Relaxed structures: TaW4Ge2Si8

The amount of Al in TaW4Ge2Si8 was varied, by putting it in place of one Si atom (site 2 of 4) in cells of 30 and 15 atoms. In each cell the atoms and the lattice relaxed.

TaW4Ge2Si8 (I4/mmm), relaxed in SOGGA (VASP):
{"group": "I4/mmm", "cell": {"a": 3.219, "c": 39.762}, "sites": [["Ge", "4e", 0, 0, 0.4645], ["Si", "4e", 0, 0, 0.0704], ["Si", "4e", 0, 0, 0.1355], ["Si", "4e", 0, 0, 0.2665], ["Si", "4e", 0, 0, 0.3315], ["Ta", "2a", 0, 0, 0], ["W", "4e", 0, 0, 0.201], ["W", "4e", 0, 0, 0.3967]]}

TaW4Ge2Si8 (I4/mmm), relaxed in HSE06 (our DFT code):
{"group": "I4/mmm", "cell": {"a": 3.234, "c": 39.767}, "sites": [["Ge", "4e", 0, 0, 0.4645], ["Si", "4e", 0, 0, 0.0709], ["Si", "4e", 0, 0, 0.1355], ["Si", "4e", 0, 0, 0.2667], ["Si", "4e", 0, 0, 0.3312], ["Ta", "2a", 0, 0, 0], ["W", "4e", 0, 0, 0.2011], ["W", "4e", 0, 0, 0.3966]]}

Al substituting for Si (site 2 of 4) in TaW4Ge2Si8 (I4/mmm), 6.25% Al, relaxed in r2SCAN (our DFT code):
30
Lattice="-3.2405 3.2405 0 -3.2398 -3.2398 0 -1.6199 -1.6199 19.993" pbc="T T T"
Ge -4.86 -1.62 1.424
Ge -1.62 -1.62 1.424
Si -3.24 0 2.811
Si -3.24 -3.24 2.858
W -4.86 -1.62 4.083
W -1.62 -1.62 4.083
Si -3.24 0 5.41
Al -3.24 -3.24 5.458
Si -4.86 -1.62 6.753
Si -1.62 -1.62 6.753
W -3.24 -3.24 8.092
W -3.24 0 8.066
Si -4.86 -1.62 9.346
Si -1.62 -1.62 9.346
Si -3.24 -3.24 10.675
Si -3.24 0 10.67
W -4.86 -1.62 11.968
W -1.62 -1.62 11.969
Si -3.24 -3.24 13.251
Si -3.24 0 13.25
Si -4.86 -1.62 14.572
Si -1.62 -1.62 14.572
W -3.24 -3.24 15.854
W -3.24 0 15.854
Si -4.86 -1.62 17.154
Si -1.62 -1.62 17.154
Ge -3.24 -3.24 18.552
Ge -3.24 0 18.552
Ta -4.86 -1.62 19.965
Ta -1.62 -1.62 19.97

Al substituting for Si (site 2 of 4) in TaW4Ge2Si8 (I4/mmm), 6.25% Al, relaxed in PBEsol (our DFT code):
30
Lattice="-3.2299 3.2299 0 -3.229 -3.229 0 -1.6145 -1.6145 20.0016" pbc="T T T"
Ge -4.844 -1.614 1.419
Ge -1.614 -1.614 1.419
Si -3.229 -3.229 2.847
Si -3.229 0 2.8
W -4.844 -1.614 4.08
W -1.614 -1.614 4.08
Si -3.229 0 5.407
Al -3.229 -3.229 5.456
Si -4.844 -1.614 6.75
Si -1.614 -1.614 6.75
W -3.229 -3.229 8.093
W -3.229 0 8.067
Si -4.844 -1.614 9.352
Si -1.614 -1.614 9.352
Si -3.229 -3.229 10.678
Si -3.229 0 10.672
W -4.844 -1.614 11.975
W -1.614 -1.614 11.975
Si -3.229 -3.229 13.263
Si -3.229 0 13.262
Si -4.844 -1.614 14.581
Si -1.614 -1.614 14.581
W -3.229 -3.229 15.866
W -3.229 0 15.865
Si -4.844 -1.614 17.174
Si -1.614 -1.614 17.174
Ge -3.229 -3.229 18.566
Ge -3.229 0 18.566
Ta -4.844 -1.614 19.974
Ta -1.614 -1.614 19.979

Al substituting for Si (site 2 of 4) in TaW4Ge2Si8 (I4/mmm), 6.25% Al, relaxed in SOGGA (VASP):
30
Lattice="-3.2198 3.2198 0 -3.2188 -3.2188 0 -1.6094 -1.6094 19.9753" pbc="T T T"
Ge -4.829 -1.609 1.42
Ge -1.609 -1.609 1.42
Si -3.219 -3.219 2.835
Si -3.219 0.001 2.792
W -4.829 -1.609 4.073
W -1.609 -1.609 4.073
Al -3.219 -3.219 5.447
Si -3.219 0.001 5.401
Si -4.829 -1.609 6.739
Si -1.609 -1.609 6.739
W -3.219 -3.219 8.082
W -3.219 0.001 8.056
Si -4.829 -1.609 9.343
Si -1.609 -1.609 9.343
Si -3.219 -3.219 10.662
Si -3.219 0.001 10.656
W -4.829 -1.609 11.96
W -1.609 -1.609 11.96
Si -3.219 -3.219 13.249
Si -3.219 0.001 13.248
Si -4.829 -1.609 14.561
Si -1.609 -1.609 14.561
W -3.219 -3.219 15.847
W -3.219 0.001 15.847
Si -4.829 -1.609 17.156
Si -1.609 -1.609 17.156
Ge -3.219 -3.219 18.539
Ge -3.219 0.001 18.538
Ta -4.829 -1.609 19.948
Ta -1.609 -1.609 19.953

Al substituting for Si (site 2 of 4) in TaW4Ge2Si8 (I4/mmm), 12.5% Al, relaxed in r2SCAN (our DFT code):
15
Lattice="0 -3.2398 0 -3.2398 0 0 1.6199 -1.6199 -20.1197" pbc="T T T"
Ge 0 -3.24 -18.705
Si -1.62 -1.62 -17.276
W 0 -3.24 -16.075
Al -1.62 -1.62 -14.637
Si 0 -3.24 -13.3
W -1.62 -1.62 -11.945
Si 0 -3.24 -10.689
Si -1.62 -1.62 -9.363
W 0 -3.24 -8.054
Si -1.62 -1.62 -6.774
Si 0 -3.24 -5.455
W -1.62 -1.62 -4.168
Si 0 -3.24 -2.867
Ge -1.62 -1.62 -1.47
Ta 0 -3.24 -0.058

Al substituting for Si (site 2 of 4) in TaW4Ge2Si8 (I4/mmm), 12.5% Al, relaxed in PBEsol (our DFT code):
15
Lattice="0 -3.2291 0 -3.2291 0 0 1.6145 -1.6145 -20.13" pbc="T T T"
Ge 0 -3.229 -18.721
Si -1.615 -1.615 -17.298
W 0 -3.229 -16.088
Al -1.615 -1.615 -14.651
Si 0 -3.229 -13.312
W -1.615 -1.615 -11.955
Si 0 -3.229 -10.693
Si -1.615 -1.615 -9.369
W 0 -3.229 -8.057
Si -1.615 -1.615 -6.771
Si 0 -3.229 -5.453
W -1.615 -1.615 -4.165
Si 0 -3.229 -2.856
Ge -1.615 -1.615 -1.464
Ta 0 -3.229 -0.057

Al substituting for Si (site 2 of 4) in TaW4Ge2Si8 (I4/mmm), 12.5% Al, relaxed in SOGGA (VASP):
15
Lattice="0 -3.2193 0 -3.2193 0 0 1.6096 -1.6096 -20.1035" pbc="T T T"
Ge 0 -3.219 -18.695
Si -1.61 -1.61 -17.284
W 0 -3.219 -16.07
Al -1.61 -1.61 -14.632
Si 0 -3.219 -13.294
W -1.61 -1.61 -11.939
Si 0 -3.219 -10.675
Si -1.61 -1.61 -9.357
W 0 -3.219 -8.046
Si -1.61 -1.61 -6.758
Si 0 -3.219 -5.447
W -1.61 -1.61 -4.158
Si 0 -3.219 -2.847
Ge -1.61 -1.61 -1.465
Ta 0 -3.219 -0.056

Al substituting for Si (site 2 of 4) in TaW4Ge2Si8 (I4/mmm), 12.5% Al, relaxed in HSE06 (our DFT code):
15
Lattice="0 -3.2337 0 -3.2337 0 0 1.6169 -1.6169 -20.1132" pbc="T T T"
Ge 0 -3.234 -18.696
Si -1.617 -1.617 -17.267
W 0 -3.234 -16.072
Al -1.617 -1.617 -14.63
Si 0 -3.234 -13.288
W -1.617 -1.617 -11.941
Si 0 -3.234 -10.687
Si -1.617 -1.617 -9.36
W 0 -3.234 -8.051
Si -1.617 -1.617 -6.776
Si 0 -3.234 -5.455
W -1.617 -1.617 -4.168
Si 0 -3.234 -2.869
Ge -1.617 -1.617 -1.472
Ta 0 -3.234 -0.06
